Relaxed point defects in Ba2La3Si3O12F (P63/m)

Each is one defect in a periodic cell, named by the atoms that it adds and removes. Nearby atoms may have rearranged, and its site needn't be the most stable one. Unless it was free, the lattice is the bulk crystal's, which may come from another functional.

One F vacancy (Ba8F3La12O48Si12, charge +1), relaxed in r2SCAN:
83
Lattice="4.9683 -8.6054 0 -4.9683 -8.6054 0 0 0 -14.7902" pbc="T T T"
O 0.737 -14.496 -14.217
O -2.975 -10.617 -14.223
O 2.232 -9.334 -14.222
Si 1.656 -14.018 -12.942
O -1.709 -12.626 -12.943
O 1.852 -12.385 -12.949
Si -3.028 -11.644 -12.943
O -0.14 -9.421 -12.94
Si 1.371 -8.771 -12.942
La -2.265 -8.537 -12.947
O 1.265 -7.159 -12.941
La 3.55 -6.305 -12.944
O -1.863 -6.131 -12.939
O 0.597 -3.937 -12.941
La -1.287 -2.385 -12.947
O 0.738 -14.476 -11.66
O -2.975 -10.615 -11.663
O 2.235 -9.333 -11.664
Ba 0.001 -11.478 -11.087
Ba 0 -5.74 -11.034
O -2.053 -7.845 -10.568
O 2.846 -6.464 -10.566
O -0.799 -2.914 -10.569
F 0 -0.005 -9.358
O -0.574 -13.297 -9.262
O 1.862 -11.062 -9.263
O -1.294 -10.073 -9.264
Si -1.271 -8.454 -9.252
Si -1.715 -3.285 -9.251
La 1.202 -15.022 -9.218
La -3.672 -10.748 -9.22
La 2.468 -8.663 -9.217
O 0.253 -7.863 -9.228
Si 2.982 -5.483 -9.25
O -1.963 -4.901 -9.223
O 1.707 -4.46 -9.226
O -2.131 -7.88 -7.973
O 2.915 -6.515 -7.972
O -0.788 -2.822 -7.974
Ba -0.002 -11.476 -7.372
Ba -0.001 -5.741 -7.418
O 0.784 -14.369 -6.843
O -2.897 -10.71 -6.845
O 2.112 -9.353 -6.843
Si 1.709 -13.939 -5.551
O 1.947 -12.322 -5.553
Si -2.988 -11.724 -5.551
La -2.458 -8.553 -5.552
La 3.667 -6.46 -5.552
O -1.863 -6.154 -5.551
O 0.574 -3.922 -5.551
La -1.207 -2.202 -5.551
O -1.705 -12.738 -5.55
O -0.241 -9.368 -5.55
Si 1.28 -8.767 -5.549
O 1.29 -7.148 -5.55
F 0 -0.001 -5.542
O 0.785 -14.365 -4.257
O -2.899 -10.708 -4.258
O 2.113 -9.355 -4.257
Ba -0.001 -11.479 -3.728
Ba -0.001 -5.742 -3.682
O -2.131 -7.88 -3.128
O 2.92 -6.516 -3.127
O -0.789 -2.829 -3.128
La 1.204 -15.022 -1.884
La -3.672 -10.751 -1.884
La 2.467 -8.662 -1.885
O 0.253 -7.863 -1.873
O -1.963 -4.902 -1.871
O 1.708 -4.462 -1.874
O -0.572 -13.298 -1.831
O 1.862 -11.061 -1.835
O -1.293 -10.072 -1.836
Si -1.271 -8.453 -1.849
Si 2.984 -5.484 -1.847
Si -1.715 -3.286 -1.848
F 0.001 -0.006 -1.739
O -2.05 -7.845 -0.532
O 2.844 -6.464 -0.53
O -0.797 -2.912 -0.533
Ba -0.002 -5.74 -0.06
Ba -0.001 -11.474 -0.009

One F vacancy (Ba8F3La12O48Si12, charge -1), relaxed in r2SCAN:
83
Lattice="4.9683 -8.6054 0 -4.9683 -8.6054 0 0 0 -14.7902" pbc="T T T"
Ba -0.003 -11.478 -14.764
O 0.786 -14.331 -14.243
O -2.852 -10.736 -14.245
O 2.061 -9.381 -14.247
Si 1.699 -13.901 -12.944
O -1.668 -12.75 -12.944
O 1.921 -12.284 -12.947
Si -2.949 -11.737 -12.943
O -0.27 -9.412 -12.945
Si 1.243 -8.798 -12.944
La -2.494 -8.533 -12.946
O 1.257 -7.178 -12.944
La 3.672 -6.506 -12.945
O -1.868 -6.108 -12.943
O 0.608 -3.929 -12.943
La -1.177 -2.178 -12.946
O 0.786 -14.324 -11.643
O -2.85 -10.735 -11.643
O 2.06 -9.38 -11.641
Ba -0.003 -11.478 -11.123
Ba 0.002 -5.739 -11.081
O -2.109 -7.86 -10.527
O 2.896 -6.515 -10.523
O -0.784 -2.842 -10.526
La 1.191 -15.025 -9.275
La -3.668 -10.733 -9.277
La 2.477 -8.675 -9.275
O -1.949 -4.908 -9.253
O 1.697 -4.466 -9.255
O -0.588 -13.296 -9.233
O 1.866 -11.078 -9.231
O -1.282 -10.059 -9.232
Si -1.267 -8.44 -9.237
O 0.256 -7.846 -9.248
Si 2.972 -5.49 -9.237
Si -1.705 -3.291 -9.238
F 0 -0.003 -8.932
O -2.084 -7.845 -7.941
O 2.861 -6.489 -7.936
O -0.782 -2.883 -7.939
Ba -0.003 -11.479 -7.375
Ba 0.002 -5.74 -7.431
O 0.78 -14.367 -6.842
O -2.891 -10.709 -6.843
O 2.111 -9.358 -6.841
O 1.941 -12.316 -5.55
La -2.465 -8.545 -5.551
La 3.66 -6.471 -5.55
La -1.196 -2.202 -5.551
Si 1.701 -13.935 -5.549
O -1.697 -12.737 -5.547
Si -2.979 -11.72 -5.548
O -0.245 -9.377 -5.549
Si 1.278 -8.776 -5.548
O 1.273 -7.157 -5.548
O -1.863 -6.136 -5.549
O 0.59 -3.93 -5.549
F -0.001 -0.002 -5.543
O 0.781 -14.364 -4.255
O -2.892 -10.707 -4.255
O 2.11 -9.359 -4.255
Ba -0.002 -11.479 -3.722
Ba 0.001 -5.74 -3.667
O -2.084 -7.846 -3.16
O 2.864 -6.49 -3.162
O -0.785 -2.887 -3.161
F 0.001 -0.003 -2.166
O -0.587 -13.297 -1.864
O 1.866 -11.078 -1.866
O -1.281 -10.059 -1.866
Si -1.268 -8.441 -1.862
O 0.255 -7.846 -1.851
Si 2.973 -5.489 -1.862
Si -1.706 -3.293 -1.862
La 1.191 -15.026 -1.826
La -3.668 -10.734 -1.824
La 2.477 -8.675 -1.826
O -1.95 -4.909 -1.843
O 1.697 -4.467 -1.846
O -2.111 -7.86 -0.574
O 2.895 -6.514 -0.576
O -0.782 -2.842 -0.576
Ba 0.002 -5.738 -0.018

One F vacancy (Ba8F3La12O48Si12, charge -2, atomic moments summing to 0.4 μB), loosely relaxed in r2SCAN:
83
Lattice="4.9683 -8.6054 0 -4.9683 -8.6054 0 0 0 -14.7902" pbc="T T T"
Ba -0.002 -11.48 -14.76
O 0.798 -14.294 -14.24
O -2.83 -10.762 -14.242
O 2.027 -9.386 -14.244
Si 1.719 -13.877 -12.944
O -1.671 -12.789 -12.943
O 1.957 -12.265 -12.946
Si -2.94 -11.763 -12.944
O -0.301 -9.394 -12.944
Si 1.215 -8.793 -12.944
La -2.549 -8.542 -12.946
O 1.26 -7.174 -12.945
La 3.709 -6.549 -12.945
O -1.865 -6.113 -12.944
O 0.602 -3.928 -12.944
La -1.157 -2.124 -12.945
O 0.799 -14.291 -11.647
O -2.831 -10.761 -11.647
O 2.027 -9.384 -11.644
Ba -0.001 -11.48 -11.127
Ba 0.001 -5.74 -11.084
O -2.077 -7.854 -10.527
O 2.879 -6.494 -10.519
O -0.794 -2.864 -10.519
La 1.167 -15.08 -9.309
La -3.702 -10.686 -9.308
La 2.535 -8.67 -9.308
O 0.286 -7.857 -9.253
O -1.973 -4.928 -9.263
O 1.692 -4.435 -9.264
O -0.588 -13.295 -9.239
O 1.863 -11.08 -9.237
O -1.28 -10.059 -9.24
Si -1.24 -8.441 -9.239
Si 2.96 -5.466 -9.237
Si -1.721 -3.314 -9.236
F 0 -0.004 -8.631
O -2.051 -7.845 -7.939
O 2.842 -6.457 -7.931
O -0.801 -2.917 -7.933
Ba -0.003 -11.478 -7.384
Ba 0.002 -5.739 -7.437
O 0.775 -14.373 -6.841
O -2.892 -10.703 -6.842
O 2.117 -9.36 -6.841
La -2.468 -8.545 -5.551
La -1.196 -2.201 -5.55
Si 1.694 -13.937 -5.549
O -1.693 -12.731 -5.547
O 1.932 -12.317 -5.55
Si -2.977 -11.714 -5.548
O -0.242 -9.382 -5.549
Si 1.282 -8.781 -5.548
O 1.269 -7.161 -5.549
La 3.661 -6.475 -5.55
O -1.864 -6.131 -5.549
O 0.596 -3.931 -5.549
F -0.001 -0.004 -5.545
O 0.776 -14.37 -4.255
O -2.893 -10.701 -4.255
O 2.116 -9.36 -4.256
Ba -0.002 -11.478 -3.712
Ba 0.001 -5.74 -3.662
O -2.05 -7.846 -3.161
O 2.842 -6.459 -3.167
O -0.801 -2.92 -3.167
F -0.001 -0.004 -2.469
O -0.588 -13.295 -1.86
O 1.863 -11.081 -1.861
O -1.279 -10.06 -1.858
Si -1.24 -8.441 -1.861
Si 2.96 -5.467 -1.862
Si -1.72 -3.315 -1.863
La 1.165 -15.08 -1.79
La -3.701 -10.686 -1.792
La 2.534 -8.672 -1.79
O 0.286 -7.857 -1.846
O -1.973 -4.929 -1.834
O 1.692 -4.436 -1.837
O -2.078 -7.853 -0.574
O 2.878 -6.494 -0.58
O -0.792 -2.863 -0.581
Ba 0.002 -5.74 -0.016

One O vacancy (Ba8F4La12O47Si12, charge +2), relaxed in r2SCAN:
83
Lattice="4.9683 -8.6054 0 -4.9683 -8.6054 0 0 0 -14.7902" pbc="T T T"
Ba 0.068 -11.562 -14.719
O 0.81 -14.291 -14.267
O 2.174 -9.35 -14.211
F -4.887 -8.679 -13.136
Si 1.757 -13.954 -12.966
O -0.231 -9.346 -12.972
La 3.737 -6.536 -13.032
O -1.802 -6.156 -13.02
O 2.009 -12.345 -12.874
Si 1.306 -8.761 -12.948
La -2.434 -8.473 -12.869
O 1.325 -7.143 -12.92
La -1.146 -2.22 -12.899
O -1.651 -12.757 -12.722
O 0.628 -4 -12.732
Si 1.993 -3.569 -11.994
O 0.887 -14.533 -11.705
O -2.958 -10.581 -11.717
O 2.099 -9.365 -11.63
Ba 0.162 -11.355 -11.1
Ba -0.151 -5.918 -11.044
O 3.139 -6.623 -10.647
O -2.113 -7.876 -10.513
O -0.746 -2.715 -10.481
O 1.999 -4.222 -10.368
Si 3.029 -5.371 -9.611
O -0.525 -13.245 -9.364
La 1.195 -14.976 -9.269
O -1.958 -4.839 -9.3
O 1.917 -10.991 -9.159
O -1.324 -10.103 -9.249
La 2.427 -8.589 -9.241
Si -1.31 -8.489 -9.206
O 0.2 -7.886 -9.194
Si -1.672 -3.229 -9.222
La -3.711 -10.565 -9.15
F 4.915 -8.529 -9.04
O 2.425 -5.996 -8.247
O -2.195 -7.924 -7.949
O -0.699 -2.922 -7.928
Ba -0.022 -11.513 -7.362
Ba -0.096 -5.723 -7.388
O 0.737 -14.36 -6.852
O -2.907 -10.797 -6.892
O 2.185 -9.264 -6.839
O 1.928 -12.332 -5.556
Si -3.003 -11.769 -5.568
O -0.243 -9.354 -5.613
Si 1.276 -8.745 -5.566
O 1.276 -7.122 -5.566
Si 1.663 -13.947 -5.547
O -1.691 -12.732 -5.501
La -2.476 -8.552 -5.543
F 4.958 -8.607 -5.53
La 3.628 -6.44 -5.504
O -1.912 -6.177 -5.523
O 0.565 -3.962 -5.516
La -1.231 -2.205 -5.538
O 0.744 -14.377 -4.254
O -2.938 -10.693 -4.316
O 2.06 -9.35 -4.248
Ba 0.02 -11.437 -3.699
Ba -0.027 -5.798 -3.642
O 2.859 -6.481 -3.166
O -0.822 -2.874 -3.154
O -2.156 -7.994 -3.076
La -3.737 -10.709 -2.098
La 1.206 -15.019 -1.853
O -0.551 -13.296 -1.867
F 4.903 -8.593 -1.907
Si 2.993 -5.454 -1.885
O 1.738 -4.402 -1.887
O 1.89 -11.081 -1.78
La 2.42 -8.658 -1.834
O -1.917 -4.916 -1.794
Si -1.682 -3.298 -1.806
O -1.38 -10.168 -1.689
Si -1.349 -8.534 -1.741
O 0.165 -7.922 -1.735
O 2.869 -6.456 -0.58
O -0.688 -2.861 -0.555
O -2.257 -7.993 -0.482
Ba 0.123 -5.665 -0.007

One O vacancy (Ba8F4La12O47Si12, charge +1, atomic moments summing to 0.3 μB), relaxed in r2SCAN:
83
Lattice="4.9683 -8.6054 0 -4.9683 -8.6054 0 0 0 -14.7902" pbc="T T T"
Ba -0.008 -11.548 -14.728
O 0.772 -14.306 -14.268
O 2.226 -9.306 -14.208
O -1.858 -6.23 -13.05
Si 1.755 -13.946 -12.996
O 2.076 -12.343 -12.976
O -0.192 -9.374 -12.981
La -2.441 -8.617 -12.981
La 3.725 -6.507 -13.007
Si 1.336 -8.767 -12.938
F -4.916 -8.578 -12.898
O 1.324 -7.146 -12.892
La -1.055 -2.204 -12.947
O -1.662 -12.758 -12.655
O 0.609 -4.06 -12.69
Si 1.962 -3.594 -11.955
O 0.873 -14.36 -11.679
O -3.016 -10.623 -11.603
O 2.118 -9.376 -11.621
Ba 0.225 -11.413 -11.119
Ba -0.244 -5.944 -11.074
O 3.209 -6.646 -10.605
O -2.165 -7.914 -10.53
O -0.759 -2.725 -10.47
O 1.951 -4.291 -10.327
Si 3.024 -5.39 -9.584
La 1.165 -14.992 -9.302
O -0.55 -13.23 -9.331
O -1.305 -10.119 -9.266
La 2.417 -8.6 -9.252
O -1.981 -4.845 -9.283
La -3.712 -10.565 -9.158
Si -1.327 -8.503 -9.235
O 0.18 -7.882 -9.227
Si -1.674 -3.236 -9.207
O 1.916 -10.997 -9.136
F 4.896 -8.541 -8.976
O 2.44 -6.043 -8.22
O -2.203 -7.942 -7.967
O -0.698 -2.938 -7.914
Ba -0.032 -11.505 -7.366
Ba -0.093 -5.722 -7.405
O 0.727 -14.353 -6.871
O -2.896 -10.792 -6.875
O 2.197 -9.25 -6.835
Si 1.664 -13.945 -5.573
O 1.938 -12.331 -5.572
O -0.234 -9.354 -5.621
Si 1.281 -8.74 -5.566
O 1.273 -7.117 -5.561
O -1.912 -6.173 -5.564
O -1.698 -12.735 -5.49
Si -2.999 -11.751 -5.538
La -2.474 -8.559 -5.544
F 4.957 -8.597 -5.53
La 3.626 -6.438 -5.522
O 0.568 -3.947 -5.514
La -1.216 -2.2 -5.512
O 0.75 -14.372 -4.275
O -2.925 -10.683 -4.288
O 2.062 -9.348 -4.249
Ba 0.025 -11.446 -3.708
Ba -0.038 -5.766 -3.655
O 2.89 -6.499 -3.17
O -2.097 -7.906 -3.145
O -0.831 -2.838 -3.132
La 1.207 -15.012 -1.869
O -0.569 -13.287 -1.876
La -3.704 -10.718 -1.947
F 4.925 -8.59 -1.906
Si 2.985 -5.465 -1.892
O 1.715 -4.436 -1.909
O 1.866 -11.075 -1.772
O -1.296 -10.104 -1.801
La 2.435 -8.66 -1.837
Si -1.3 -8.479 -1.819
O 0.211 -7.855 -1.779
O -1.939 -4.91 -1.831
Si -1.706 -3.292 -1.81
O -2.202 -7.926 -0.564
O 2.867 -6.454 -0.579
O -0.729 -2.899 -0.541
Ba 0.096 -5.678 -0.002

One Ba vacancy (Ba7F4La12O48Si12, charge -2), loosely relaxed in r2SCAN:
83
Lattice="4.9683 -8.6054 0 -4.9683 -8.6054 0 0 0 -14.7902" pbc="T T T"
O 0.85 -14.561 -14.188
O -3.105 -10.664 -14.188
O 2.256 -9.195 -14.189
La -2.437 -8.574 -12.993
La 3.676 -6.432 -12.997
La -1.229 -2.201 -12.997
Si 1.746 -13.98 -12.941
O -1.808 -12.785 -12.943
O 2.047 -12.387 -12.935
Si -3.04 -11.731 -12.942
O -0.228 -9.252 -12.938
Si 1.303 -8.717 -12.941
O 1.322 -7.091 -12.909
O -1.824 -6.206 -12.909
O 0.512 -3.923 -12.907
F -4.964 -8.602 -12.761
O 0.803 -14.339 -11.633
O -2.876 -10.738 -11.631
O 2.087 -9.351 -11.632
Ba 0.001 -11.471 -11.334
Ba 0.005 -5.742 -11.078
O -2.143 -7.868 -10.515
O 2.92 -6.534 -10.516
O -0.766 -2.818 -10.515
La 1.201 -14.99 -9.279
O -0.581 -13.268 -9.281
O 1.848 -11.083 -9.281
La -3.636 -10.757 -9.278
O -1.259 -10.074 -9.278
La 2.443 -8.682 -9.278
Si 2.998 -5.49 -9.25
Si -1.71 -3.27 -9.25
Si -1.279 -8.457 -9.249
O 0.238 -7.838 -9.246
O -1.932 -4.893 -9.247
O 1.703 -4.488 -9.246
F 0.001 -0.003 -9.185
O -2.095 -7.883 -7.938
O 2.913 -6.483 -7.938
O -0.806 -2.85 -7.938
Ba 0.002 -11.475 -7.386
Ba 0.004 -5.74 -7.43
O 0.782 -14.329 -6.869
O -2.858 -10.723 -6.87
O 2.085 -9.378 -6.87
Si 1.694 -13.93 -5.558
Si -2.968 -11.713 -5.558
Si 1.284 -8.785 -5.559
F -4.966 -8.606 -5.622
O 1.27 -7.165 -5.582
O -1.863 -6.124 -5.578
O 0.605 -3.932 -5.579
O -1.684 -12.723 -5.518
O 1.929 -12.312 -5.518
O -0.235 -9.39 -5.518
La -2.442 -8.542 -5.521
La 3.652 -6.452 -5.519
La -1.201 -2.219 -5.521
O 0.778 -14.412 -4.286
O -2.929 -10.677 -4.286
O 2.16 -9.337 -4.287
Ba 0.007 -5.741 -3.681
Ba -0.001 -11.474 -3.541
O -2.086 -7.79 -3.159
O 2.819 -6.521 -3.161
O -0.729 -2.908 -3.162
O -0.562 -13.384 -1.901
O 1.94 -11.013 -1.898
O -1.371 -10.029 -1.893
Si -1.29 -8.43 -1.86
O 0.234 -7.832 -1.86
Si 2.981 -5.509 -1.865
O -1.926 -4.893 -1.861
O 1.699 -4.492 -1.86
Si -1.682 -3.275 -1.863
F 0.003 -0.006 -1.877
La 1.199 -14.964 -1.796
La -3.617 -10.776 -1.8
La 2.421 -8.695 -1.798
O -2.107 -7.832 -0.568
O 2.872 -6.516 -0.572
O -0.755 -2.866 -0.57
Ba 0.003 -5.741 -0.003

One Ba vacancy (Ba7F4La12O48Si12, charge -1, atomic moments summing to 0.9 μB), relaxed in r2SCAN:
83
Lattice="4.9683 -8.6054 0 -4.9683 -8.6054 0 0 0 -14.7902" pbc="T T T"
O 0.844 -14.538 -14.203
O -3.07 -10.677 -14.208
O 2.231 -9.213 -14.207
La -2.451 -8.57 -12.973
La 3.69 -6.437 -12.976
La -1.231 -2.2 -12.971
Si 1.74 -13.969 -12.95
O -1.794 -12.786 -12.949
O 2.042 -12.379 -12.944
Si -3.02 -11.731 -12.948
O -0.235 -9.255 -12.945
Si 1.294 -8.726 -12.949
O 1.323 -7.099 -12.923
O -1.83 -6.198 -12.922
O 0.527 -3.919 -12.921
F 0 -0.004 -12.778
O 0.806 -14.344 -11.642
O -2.876 -10.734 -11.644
O 2.084 -9.353 -11.645
Ba 0.004 -11.476 -11.326
Ba 0.002 -5.74 -11.065
O -2.134 -7.864 -10.525
O 2.911 -6.528 -10.526
O -0.767 -2.83 -10.527
La 1.197 -14.997 -9.27
O -0.581 -13.271 -9.285
O 1.853 -11.082 -9.285
La -3.642 -10.751 -9.269
O -1.262 -10.073 -9.282
La 2.453 -8.68 -9.268
Si -1.276 -8.455 -9.254
O 0.241 -7.838 -9.252
Si 2.994 -5.489 -9.255
O -1.933 -4.897 -9.252
O 1.701 -4.484 -9.254
Si -1.708 -3.275 -9.255
F 0.002 -0.004 -9.186
O -2.094 -7.881 -7.943
O 2.907 -6.481 -7.942
O -0.803 -2.854 -7.943
Ba 0.003 -11.477 -7.388
Ba 0.004 -5.739 -7.439
O 0.782 -14.33 -6.857
O -2.862 -10.724 -6.857
O 2.087 -9.376 -6.857
F -4.965 -8.605 -5.612
O 1.277 -7.165 -5.568
O -1.866 -6.13 -5.567
O 0.601 -3.926 -5.561
La -1.203 -2.209 -5.55
Si 1.697 -13.927 -5.549
O -1.684 -12.726 -5.51
O 1.934 -12.31 -5.513
Si -2.966 -11.715 -5.547
O -0.238 -9.389 -5.511
Si 1.281 -8.786 -5.549
La -2.447 -8.548 -5.546
La 3.662 -6.455 -5.545
O 0.778 -14.395 -4.27
O -2.915 -10.683 -4.268
O 2.148 -9.345 -4.27
Ba 0.004 -5.746 -3.679
Ba 0.003 -11.48 -3.563
O -2.086 -7.807 -3.154
O 2.832 -6.513 -3.156
O -0.748 -2.897 -3.155
O -0.57 -13.377 -1.884
O 1.942 -11.013 -1.878
O -1.363 -10.029 -1.876
Si -1.284 -8.423 -1.85
O 0.238 -7.833 -1.858
Si 2.971 -5.504 -1.855
O -1.932 -4.898 -1.859
O 1.694 -4.487 -1.863
Si -1.679 -3.287 -1.85
F 0.001 -0.006 -1.873
La 1.193 -14.979 -1.805
La -3.629 -10.763 -1.812
La 2.437 -8.674 -1.814
O -2.099 -7.828 -0.558
O 2.862 -6.508 -0.561
O -0.756 -2.881 -0.558
Ba 0.004 -5.741 -0.017

One La vacancy (Ba8F4La11O48Si12, charge -3), relaxed in r2SCAN:
83
Lattice="4.9683 -8.6054 0 -4.9683 -8.6054 0 0 0 -14.7902" pbc="T T T"
Ba -0.064 -5.893 -14.778
Ba -0.13 -11.357 -14.721
O -2.918 -10.975 -14.327
O 2.203 -9.315 -14.259
O 0.785 -14.262 -14.245
Si 1.682 -13.793 -12.941
O -1.693 -12.844 -12.941
O 1.74 -12.141 -12.942
Si -2.992 -11.836 -12.941
O -0.114 -9.433 -12.938
Si 1.343 -8.791 -12.941
F 4.767 -8.71 -12.943
O 1.375 -7.159 -12.941
La 3.76 -6.542 -12.941
O -1.787 -5.704 -12.941
O 0.56 -4.03 -12.942
La -1.188 -2.284 -12.945
O 0.785 -14.262 -11.635
O -2.917 -10.975 -11.556
O 2.209 -9.314 -11.626
Ba -0.129 -11.361 -11.161
Ba -0.063 -5.892 -11.104
O 2.98 -6.557 -10.489
O -0.823 -2.836 -10.514
O -2.084 -7.672 -10.322
La -3.657 -10.793 -9.367
La 1.203 -14.994 -9.328
La 2.514 -8.695 -9.279
O -0.634 -13.244 -9.22
O 1.829 -11.079 -9.235
O -1.343 -10.015 -9.189
O 0.303 -7.91 -9.156
Si 2.975 -5.51 -9.225
O -1.948 -4.887 -9.193
O 1.647 -4.559 -9.237
Si -1.731 -3.276 -9.223
F -4.914 -8.62 -9.129
Si -1.265 -8.399 -9.135
O 2.906 -6.508 -7.915
O -0.814 -2.83 -7.931
O -1.991 -7.826 -7.778
Ba -0.023 -11.466 -7.386
Ba -0.003 -5.743 -7.427
O 0.771 -14.344 -6.837
O -2.886 -10.724 -6.844
O 2.14 -9.353 -6.832
Si 1.688 -13.901 -5.546
O -1.704 -12.746 -5.546
O 1.898 -12.274 -5.548
Si -2.981 -11.72 -5.546
O -0.217 -9.4 -5.547
Si 1.294 -8.779 -5.546
F -4.964 -8.608 -5.539
La -2.454 -8.537 -5.547
O 1.272 -7.161 -5.547
La 3.674 -6.47 -5.548
O -1.86 -6.057 -5.547
O 0.587 -3.932 -5.547
La -1.197 -2.201 -5.548
O 0.771 -14.339 -4.253
O 2.139 -9.353 -4.26
O -2.887 -10.723 -4.249
Ba -0.024 -11.466 -3.707
Ba -0.003 -5.741 -3.666
O -1.992 -7.825 -3.317
O 2.906 -6.507 -3.177
O -0.816 -2.835 -3.165
F -4.915 -8.62 -1.966
Si -1.266 -8.398 -1.959
O -0.636 -13.241 -1.871
O 1.828 -11.08 -1.86
O -1.344 -10.014 -1.904
O 0.301 -7.909 -1.94
Si 2.974 -5.509 -1.867
O -1.948 -4.888 -1.895
O 1.646 -4.559 -1.856
Si -1.732 -3.277 -1.872
La 1.2 -14.992 -1.765
La 2.513 -8.696 -1.816
La -3.659 -10.794 -1.727
O -2.086 -7.671 -0.772
O 2.978 -6.556 -0.602
O -0.824 -2.832 -0.583

One La vacancy (Ba8F4La11O48Si12, charge -2, atomic moments summing to 0.9 μB), loosely relaxed in r2SCAN:
83
Lattice="4.9683 -8.6054 0 -4.9683 -8.6054 0 0 0 -14.7902" pbc="T T T"
Ba -0.103 -11.414 -14.751
O -2.918 -10.943 -14.317
O 2.146 -9.335 -14.256
O 0.795 -14.251 -14.244
La -1.19 -15.129 -12.939
Si 1.691 -13.78 -12.942
O -1.651 -12.81 -12.94
O 1.723 -12.124 -12.942
Si -2.947 -11.815 -12.944
O -0.139 -9.417 -12.948
Si 1.339 -8.774 -12.938
F 4.707 -8.725 -12.95
O 1.363 -7.154 -12.939
O -1.764 -5.65 -12.943
O 0.614 -4.02 -12.937
La -1.206 -2.306 -12.943
O 0.799 -14.25 -11.637
O -2.917 -10.938 -11.574
O 2.153 -9.334 -11.624
Ba -0.098 -11.409 -11.133
Ba -0.07 -5.899 -11.089
O 2.966 -6.553 -10.505
O -0.812 -2.856 -10.53
O -2.071 -7.675 -10.344
La 1.217 -15.006 -9.312
La -3.67 -10.785 -9.303
O 1.657 -4.544 -9.252
O -0.625 -13.254 -9.227
O 1.838 -11.075 -9.244
O -1.353 -10.026 -9.207
La 2.509 -8.685 -9.244
O 0.298 -7.921 -9.154
Si 2.976 -5.509 -9.236
O -1.944 -4.886 -9.19
Si -1.725 -3.277 -9.233
F -4.92 -8.621 -9.131
Si -1.27 -8.409 -9.148
O 2.901 -6.507 -7.926
O -0.806 -2.816 -7.946
O -2.011 -7.836 -7.798
Ba -0.017 -11.467 -7.374
Ba 0 -5.749 -7.423
O 0.774 -14.346 -6.838
O -2.898 -10.727 -6.845
O 2.136 -9.352 -6.833
Si 1.691 -13.906 -5.545
O -1.706 -12.743 -5.546
O 1.906 -12.28 -5.547
Si -2.986 -11.724 -5.546
O -0.221 -9.395 -5.547
Si 1.29 -8.777 -5.546
La -2.459 -8.533 -5.547
O 1.278 -7.159 -5.545
La 3.677 -6.466 -5.547
O -1.86 -6.069 -5.546
O 0.58 -3.931 -5.545
La -1.204 -2.201 -5.548
F -0.002 -0.005 -5.538
O 0.775 -14.343 -4.251
O 2.134 -9.353 -4.258
O -2.896 -10.725 -4.248
Ba -0.016 -11.465 -3.717
Ba -0.003 -5.749 -3.669
O -2.01 -7.838 -3.297
O 2.901 -6.509 -3.165
O -0.81 -2.819 -3.149
F -4.921 -8.622 -1.964
O -0.628 -13.254 -1.867
O -1.353 -10.025 -1.885
La 2.509 -8.686 -1.853
Si -1.27 -8.408 -1.946
O 0.299 -7.921 -1.941
Si 2.974 -5.511 -1.856
O -1.945 -4.886 -1.897
Si -1.726 -3.277 -1.86
La 1.214 -15.007 -1.781
O 1.837 -11.074 -1.847
La -3.67 -10.786 -1.796
O 1.655 -4.546 -1.844
O -2.071 -7.671 -0.751
O 2.964 -6.553 -0.586
O -0.812 -2.85 -0.565
Ba -0.067 -5.901 -0.003

One Si vacancy (Ba8F4La12O48Si11, charge -4), loosely relaxed in r2SCAN:
83
Lattice="4.9683 -8.6054 0 -4.9683 -8.6054 0 0 0 -14.7902" pbc="T T T"
Ba 0.138 -11.527 -14.697
O -3.584 -10.116 -14.435
O 0.889 -14.345 -14.279
O 2.069 -9.338 -14.289
F -0.096 -16.863 -12.908
La -1.379 -14.805 -12.943
Si 1.789 -13.953 -12.941
O -1.268 -12.707 -12.947
O 2.101 -12.362 -12.946
O -0.226 -9.429 -12.949
Si 1.296 -8.797 -12.944
La -2.569 -8.693 -12.942
O 1.256 -7.176 -12.946
O -1.869 -6.292 -12.939
O 0.36 -4.183 -12.947
La -0.544 -2.252 -12.945
O 0.888 -14.331 -11.601
O 2.057 -9.337 -11.592
O -3.559 -10.14 -11.453
Ba 0.126 -11.521 -11.19
Ba -0.039 -5.728 -11.101
O 2.93 -6.539 -10.464
O -2.041 -7.757 -10.449
O -0.818 -2.908 -10.409
La -3.695 -10.722 -9.376
La 1.2 -15.051 -9.319
O -1.252 -10.066 -9.314
La 2.477 -8.698 -9.332
O -0.576 -13.296 -9.215
Si -1.243 -8.45 -9.211
Si 2.985 -5.494 -9.206
O 1.708 -4.488 -9.232
O 1.856 -11.092 -9.141
O 0.287 -7.879 -9.14
O -1.99 -4.934 -9.122
Si -1.728 -3.323 -9.137
F 4.932 -8.586 -8.983
O -2.067 -7.921 -7.886
O 2.87 -6.47 -7.885
O -0.817 -2.931 -7.83
Ba -0.051 -11.461 -7.389
Ba 0.029 -5.736 -7.434
O 0.78 -14.413 -6.835
O -2.82 -10.71 -6.83
O 2.131 -9.349 -6.835
Si 1.685 -13.946 -5.546
O -1.669 -12.759 -5.545
O 1.868 -12.319 -5.544
Si -2.94 -11.72 -5.547
O -0.226 -9.386 -5.545
Si 1.292 -8.779 -5.548
La -2.463 -8.56 -5.549
O 1.261 -7.16 -5.549
La 3.67 -6.498 -5.549
O -1.85 -6.097 -5.546
O 0.637 -3.935 -5.547
La -1.219 -2.231 -5.548
F 0.006 -0.041 -5.545
O 0.779 -14.417 -4.259
O -2.822 -10.709 -4.263
O 2.133 -9.346 -4.261
Ba -0.053 -11.46 -3.704
Ba 0.031 -5.738 -3.662
O -0.814 -2.935 -3.267
O -2.067 -7.928 -3.209
O 2.869 -6.469 -3.211
F 4.93 -8.592 -2.124
O 1.859 -11.091 -1.958
O 0.288 -7.885 -1.959
O -1.995 -4.937 -1.98
Si -1.729 -3.327 -1.962
O -0.572 -13.298 -1.882
Si -1.243 -8.454 -1.883
Si 2.989 -5.494 -1.89
O 1.711 -4.489 -1.861
La 1.199 -15.06 -1.78
O -1.255 -10.07 -1.773
La 2.476 -8.699 -1.764
La -3.697 -10.725 -1.72
O -0.818 -2.921 -0.688
O -2.036 -7.754 -0.646
O 2.938 -6.541 -0.632
Ba -0.045 -5.73 0.001
